Relaxed structures from a DFT study of these cases:
- the added Mo atom (originally bonded to 4 Mo) carrying 3 hfac on Mo(110) with an adatom
- the reaction Mo* + 3 Hhfac(g) → Mo(hfac)3(g) + 1.5 H2(g) at the added Mo atom (originally bonded to 4 Mo) on Mo(110) with an adatom
- the added Mo atom (originally bonded to 4 Mo) carrying 2 hfac on Mo(110) with an adatom
- the etch reaction Mo(s) + 3 Hhfac(g) → Mo(hfac)3(g) + 1.5 H2(g) of bulk Mo (Im-3m)
- the reaction Mo(hfac)3* → Mo(hfac)3(g) at the added Mo atom (originally bonded to 4 Mo) on Mo(110) with an adatom
- the reaction Mo(hfac)2* + Hhfac(g) → Mo(hfac)3* + 0.5 H2(g) at the added Mo atom (originally bonded to 4 Mo) on Mo(110) with an adatom

They can include metastable forms and reference structures, such as a clean host or a free molecule. Learned potentials proposed many of the starting structures, and made any amorphous part.

A slab (C15F18H3Mo76O6, net moment 0.4 μB), relaxed in r2SCAN+rVV10 with the first 25 atoms held:
118
Lattice="15.7201 0 0 7.8601 11.1158 0 0 0 25" pbc="T T F"
Mo 0 0 6
Mo 3.144 0 6
Mo 6.288 0 6
Mo 9.432 0 6
Mo 12.576 0 6
Mo 1.572 2.223 6
Mo 4.716 2.223 6
Mo 7.86 2.223 6
Mo 11.004 2.223 6
Mo 14.148 2.223 6
Mo 3.144 4.446 6
Mo 6.288 4.446 6
Mo 9.432 4.446 6
Mo 12.576 4.446 6
Mo 15.72 4.446 6
Mo 4.716 6.67 6
Mo 7.86 6.67 6
Mo 11.004 6.67 6
Mo 14.148 6.67 6
Mo 17.292 6.67 6
Mo 6.288 8.893 6
Mo 9.432 8.893 6
Mo 12.576 8.893 6
Mo 15.72 8.893 6
Mo 18.864 8.893 6
Mo 7.848 0.019 8.137
Mo 10.98 0.005 8.144
Mo 14.152 0.022 8.145
Mo 6.217 2.229 8.095
Mo 9.379 2.23 8.122
Mo 12.578 2.223 8.099
Mo 11.017 4.425 8.084
Mo 14.185 4.449 8.122
Mo 17.296 4.438 8.141
Mo 4.685 4.452 8.126
Mo 6.268 6.673 8.142
Mo 9.402 6.673 8.138
Mo 12.58 6.684 8.117
Mo 15.751 6.665 8.11
Mo 14.195 8.895 8.094
Mo 17.306 8.91 8.149
Mo 9.436 11.089 8.142
Mo 3.122 2.201 8.17
Mo 15.74 2.199 8.159
Mo 7.847 4.452 8.192
Mo 18.864 6.687 8.153
Mo 7.847 8.888 8.184
Mo 10.997 8.902 8.166
Mo 20.438 8.93 8.171
Mo 12.569 11.093 8.156
Mo 4.692 2.194 10.248
Mo 10.947 6.618 10.177
Mo 15.734 8.915 10.234
Mo 7.768 2.193 10.338
Mo 10.973 2.226 10.292
Mo 17.28 2.22 10.279
Mo 3.191 4.462 10.271
Mo 9.552 4.497 10.311
Mo 12.591 4.504 10.295
Mo 15.752 4.471 10.315
Mo 14.134 6.664 10.349
Mo 17.283 6.683 10.255
Mo 20.436 6.721 10.265
Mo 6.298 8.883 10.31
Mo 14.134 11.104 10.287
Mo 17.262 11.081 10.32
Mo 3.148 0.003 10.363
Mo 12.553 0.001 10.43
Mo 15.711 0.011 10.409
Mo 14.128 2.321 10.358
Mo 6.308 4.425 10.4
Mo 9.486 8.923 10.368
Mo 12.704 8.889 10.382
Mo 18.869 8.883 10.363
Mo 7.788 6.629 10.457
O 10.66 7.744 11.906
O 10.024 3.18 12.016
O 8.789 5.647 11.987
C 8.744 2.606 12.248
C 21.826 10.678 12.21
Mo 12.39 2.583 12.348
C 7.559 3.517 12.271
O 12.433 4.851 12.349
C 7.582 5.014 12.282
C 11.895 8.243 12.315
C 14.937 0.69 12.403
O 14.373 2.004 12.391
C 13.394 5.896 12.352
C 13.074 7.36 12.402
H 22.259 9.717 12.541
C 20.392 10.795 12.629
F 15.336 4.525 12.736
F 18.695 9.066 12.736
F 9.411 0.383 12.798
H 6.772 3.132 12.916
F 11.015 10.374 12.91
H 13.842 7.87 12.972
O 12.126 0.858 13.179
C 8.806 1.533 13.302
C 14.514 5.501 13.301
C 11.737 9.295 13.384
C 19.807 9.624 13.403
F 7.072 6.951 13.539
C 15.794 0.602 13.64
F 1.106 1.468 13.601
C 6.999 5.61 13.552
F 15.334 6.493 13.646
F 20.643 8.596 13.56
F 7.606 1.152 13.735
F 5.711 5.263 13.719
F 12.908 9.782 13.808
F 8.438 10.479 13.795
F 9.547 1.88 14.359
F 14.054 4.937 14.423
F 11.059 8.858 14.449
F 7.67 5.188 14.639
F 19.344 9.976 14.59
F 15.093 0.885 14.759

A slab (C15F18H3Mo76O6, net moment 0.5 μB), relaxed in r2SCAN+rVV10 with the first 25 atoms held:
118
Lattice="15.7201 0 0 7.8601 11.1158 0 0 0 25" pbc="T T F"
Mo 0 0 6
Mo 3.144 0 6
Mo 6.288 0 6
Mo 9.432 0 6
Mo 12.576 0 6
Mo 1.572 2.223 6
Mo 4.716 2.223 6
Mo 7.86 2.223 6
Mo 11.004 2.223 6
Mo 14.148 2.223 6
Mo 3.144 4.446 6
Mo 6.288 4.446 6
Mo 9.432 4.446 6
Mo 12.576 4.446 6
Mo 15.72 4.446 6
Mo 4.716 6.67 6
Mo 7.86 6.67 6
Mo 11.004 6.67 6
Mo 14.148 6.67 6
Mo 17.292 6.67 6
Mo 6.288 8.893 6
Mo 9.432 8.893 6
Mo 12.576 8.893 6
Mo 15.72 8.893 6
Mo 18.864 8.893 6
Mo 7.848 0.019 8.137
Mo 10.98 0.005 8.144
Mo 14.151 0.022 8.145
Mo 6.217 2.229 8.095
Mo 9.379 2.23 8.122
Mo 12.579 2.223 8.099
Mo 11.017 4.425 8.084
Mo 14.186 4.449 8.122
Mo 17.296 4.438 8.141
Mo 4.685 4.452 8.126
Mo 6.268 6.673 8.142
Mo 9.402 6.672 8.138
Mo 12.579 6.684 8.117
Mo 15.751 6.665 8.109
Mo 14.195 8.895 8.093
Mo 17.306 8.91 8.149
Mo 9.436 11.089 8.143
Mo 3.121 2.2 8.17
Mo 15.74 2.199 8.158
Mo 7.847 4.452 8.192
Mo 18.864 6.687 8.153
Mo 7.847 8.888 8.184
Mo 10.997 8.902 8.167
Mo 20.437 8.93 8.171
Mo 12.569 11.093 8.156
Mo 4.691 2.192 10.248
Mo 10.947 6.618 10.178
Mo 15.734 8.915 10.234
Mo 7.768 2.193 10.338
Mo 10.974 2.227 10.292
Mo 17.28 2.219 10.279
Mo 3.19 4.462 10.271
Mo 9.552 4.498 10.311
Mo 12.592 4.504 10.295
Mo 15.752 4.471 10.315
Mo 14.134 6.664 10.349
Mo 17.283 6.684 10.255
Mo 20.435 6.72 10.265
Mo 6.298 8.884 10.31
Mo 14.135 11.104 10.288
Mo 17.262 11.081 10.32
Mo 3.149 0.005 10.367
Mo 12.553 0.001 10.43
Mo 15.711 0.011 10.408
Mo 14.128 2.321 10.358
Mo 6.307 4.424 10.4
Mo 9.484 8.922 10.366
Mo 12.705 8.89 10.38
Mo 18.869 8.884 10.363
Mo 7.788 6.629 10.456
O 10.659 7.746 11.905
O 10.023 3.181 12.016
O 8.788 5.647 11.987
C 8.744 2.607 12.248
C 21.826 10.678 12.21
Mo 12.39 2.584 12.349
C 7.559 3.517 12.271
O 12.433 4.853 12.348
C 7.581 5.014 12.282
C 11.895 8.245 12.312
C 14.937 0.69 12.403
O 14.373 2.004 12.391
C 13.394 5.899 12.352
C 13.073 7.362 12.402
H 22.259 9.717 12.541
C 20.392 10.795 12.629
F 15.333 4.526 12.738
F 18.695 9.067 12.736
F 9.411 0.383 12.797
H 6.772 3.132 12.916
F 11.018 10.382 12.895
H 13.841 7.873 12.971
O 12.127 0.858 13.179
C 8.805 1.533 13.302
C 14.513 5.504 13.301
C 11.736 9.302 13.377
C 19.807 9.624 13.403
F 7.071 6.951 13.539
C 15.796 0.601 13.639
F 1.106 1.469 13.599
C 6.998 5.61 13.551
F 15.335 6.495 13.644
F 20.643 8.596 13.56
F 7.605 1.151 13.734
F 5.71 5.262 13.718
F 12.906 9.788 13.803
F 8.442 10.479 13.791
F 9.546 1.88 14.359
F 14.053 4.943 14.425
F 11.051 8.873 14.441
F 7.669 5.188 14.639
F 19.344 9.976 14.591
F 15.096 0.882 14.759

A slab (C15F18H3Mo76O6, net moment 0.9 μB), relaxed in r2SCAN+rVV10 with the first 25 atoms held:
118
Lattice="15.7201 0 0 7.8601 11.1158 0 0 0 25" pbc="T T F"
Mo 0 0 6
Mo 3.144 0 6
Mo 6.288 0 6
Mo 9.432 0 6
Mo 12.576 0 6
Mo 1.572 2.223 6
Mo 4.716 2.223 6
Mo 7.86 2.223 6
Mo 11.004 2.223 6
Mo 14.148 2.223 6
Mo 3.144 4.446 6
Mo 6.288 4.446 6
Mo 9.432 4.446 6
Mo 12.576 4.446 6
Mo 15.72 4.446 6
Mo 4.716 6.67 6
Mo 7.86 6.67 6
Mo 11.004 6.67 6
Mo 14.148 6.67 6
Mo 17.292 6.67 6
Mo 6.288 8.893 6
Mo 9.432 8.893 6
Mo 12.576 8.893 6
Mo 15.72 8.893 6
Mo 18.864 8.893 6
Mo 7.846 0.012 8.138
Mo 10.985 0.007 8.136
Mo 6.215 2.23 8.097
Mo 9.367 2.232 8.11
Mo 12.58 2.222 8.082
Mo 11.012 4.433 8.071
Mo 14.184 4.442 8.121
Mo 4.687 4.451 8.131
Mo 9.402 6.676 8.138
Mo 12.578 6.684 8.108
Mo 15.75 6.658 8.109
Mo 18.861 6.676 8.143
Mo 14.192 8.888 8.097
Mo 17.306 8.909 8.145
Mo 9.441 11.1 8.149
Mo 14.146 0.011 8.172
Mo 3.126 2.205 8.169
Mo 15.751 2.2 8.153
Mo 17.298 4.432 8.152
Mo 7.837 4.459 8.194
Mo 6.27 6.685 8.16
Mo 7.843 8.897 8.214
Mo 10.993 8.902 8.159
Mo 20.438 8.916 8.163
Mo 12.572 11.091 8.159
Mo 10.95 2.255 10.221
Mo 10.954 6.626 10.173
Mo 15.739 8.91 10.242
Mo 1.573 2.215 10.327
Mo 4.71 2.196 10.25
Mo 7.778 2.188 10.343
Mo 14.13 2.283 10.33
Mo 3.198 4.463 10.266
Mo 9.553 4.495 10.29
Mo 12.577 4.513 10.286
Mo 15.747 4.474 10.303
Mo 14.133 6.647 10.347
Mo 17.291 6.685 10.259
Mo 20.439 6.709 10.269
Mo 18.863 8.875 10.313
Mo 11.021 11.11 10.345
Mo 14.141 11.1 10.287
Mo 17.248 11.074 10.324
Mo 15.7 0.008 10.442
Mo 6.32 4.421 10.419
Mo 9.496 8.918 10.38
Mo 12.704 8.869 10.378
Mo 22.001 8.912 10.394
Mo 20.324 11.11 10.4
Mo 7.781 6.645 10.472
O 10.687 7.733 11.92
O 10.077 3.172 12.002
O 8.833 5.634 11.959
C 8.797 2.593 12.239
Mo 12.356 2.563 12.286
C 7.607 3.503 12.264
C 7.637 5.002 12.298
C 11.933 8.207 12.325
O 14.357 2.135 12.383
O 12.433 4.817 12.355
C 13.404 5.849 12.362
C 13.099 7.31 12.409
O 12.28 0.483 12.48
C 15.174 0.992 12.482
C 21.037 10.546 12.485
C 22.473 10.785 12.608
F 15.411 4.542 12.716
F 9.489 0.384 12.797
F 17.166 2.251 12.856
H 6.834 3.119 12.926
F 19.179 9.126 12.943
F 11.15 10.369 12.925
H 13.875 7.816 12.97
H 7.316 10.076 13.207
C 8.889 1.535 13.302
C 14.529 5.451 13.307
C 16.27 1.367 13.444
F 21.169 8.361 13.383
C 11.807 9.256 13.398
C 20.434 9.475 13.361
C 7.15 5.552 13.628
F 15.303 6.454 13.718
F 7.416 6.858 13.739
F 7.713 1.158 13.789
F 5.83 5.366 13.799
F 1.257 0.328 13.869
F 12.99 9.684 13.854
F 9.678 1.897 14.329
F 14.075 4.811 14.392
F 11.085 8.841 14.449
F 15.802 2.013 14.518
F 20.293 9.895 14.626
F 7.769 4.939 14.661

A molecule (C15F18H3MoO6, net moment 3 μB), relaxed in r2SCAN+rVV10:
43
C15F18H3MoO6
Mo 0.008 0.01 0
O 1.063 -0.113 -1.753
C 1.615 0.839 -2.387
C 2.305 0.372 -3.671
F 3.237 -0.544 -3.387
F 2.896 1.378 -4.327
F 1.408 -0.189 -4.493
C 1.646 2.186 -2.039
C 1.037 2.678 -0.888
C 1.117 4.173 -0.569
F -0.113 4.694 -0.491
F 1.801 4.856 -1.495
F 1.721 4.356 0.612
O 0.385 2.025 -0.016
H 2.164 2.875 -2.685
O -0.387 -2.001 -0.045
C -1.387 -2.576 -0.575
C -1.356 -4.096 -0.399
F -0.25 -4.602 -0.955
F -1.344 -4.404 0.905
F -2.414 -4.695 -0.957
C -2.442 -1.983 -1.262
C -2.534 -0.608 -1.456
C -3.723 -0.03 -2.229
F -3.286 0.631 -3.309
F -4.397 0.831 -1.46
F -4.574 -0.978 -2.638
O -1.725 0.286 -1.06
H -3.22 -2.615 -1.659
O -1.006 0.165 1.775
C -0.529 0.04 2.945
C -1.591 0.199 4.036
F -2.551 -0.721 3.875
F -2.157 1.408 3.954
F -1.083 0.058 5.266
C 0.793 -0.21 3.302
C 1.808 -0.362 2.363
C 3.242 -0.624 2.832
F 3.336 -0.694 4.165
F 4.047 0.359 2.409
F 3.69 -1.776 2.322
O 1.708 -0.311 1.098
H 1.04 -0.286 4.348

A molecule (C15F18H3MoO6, net moment 3 μB), relaxed in r2SCAN+rVV10:
43
C15F18H3MoO6
Mo 0 0.001 -0.001
O 1.832 -0.134 -0.91
C 2.94 -0.428 -0.364
C 4.106 -0.427 -1.356
F 5.27 -0.739 -0.775
F 3.879 -1.31 -2.335
F 4.231 0.786 -1.911
C 3.174 -0.735 0.973
C 2.162 -0.753 1.928
C 2.495 -1.103 3.38
F 2.16 -0.09 4.186
F 1.802 -2.184 3.76
F 3.796 -1.362 3.556
O 0.929 -0.503 1.755
H 4.18 -0.969 1.282
O -0.376 -1.979 -0.375
C -1.406 -2.641 -0.039
C -1.337 -4.105 -0.483
F -0.27 -4.698 0.066
F -2.426 -4.797 -0.126
F -1.215 -4.177 -1.813
C -2.523 -2.183 0.653
C -2.65 -0.867 1.088
C -3.912 -0.436 1.84
F -3.59 0.027 3.052
F -4.781 -1.442 1.995
F -4.529 0.546 1.171
O -1.819 0.082 0.941
H -3.322 -2.875 0.861
O 0.319 1.995 0.352
C 0 2.969 -0.396
C 0.404 4.324 0.192
F 0.074 5.345 -0.607
F -0.196 4.509 1.373
F 1.728 4.361 0.388
C -0.649 2.918 -1.626
C -1.044 1.722 -2.218
C -1.757 1.746 -3.572
F -1.922 2.989 -4.04
F -1.054 1.052 -4.474
F -2.965 1.179 -3.463
O -0.886 0.546 -1.768
H -0.854 3.842 -2.141
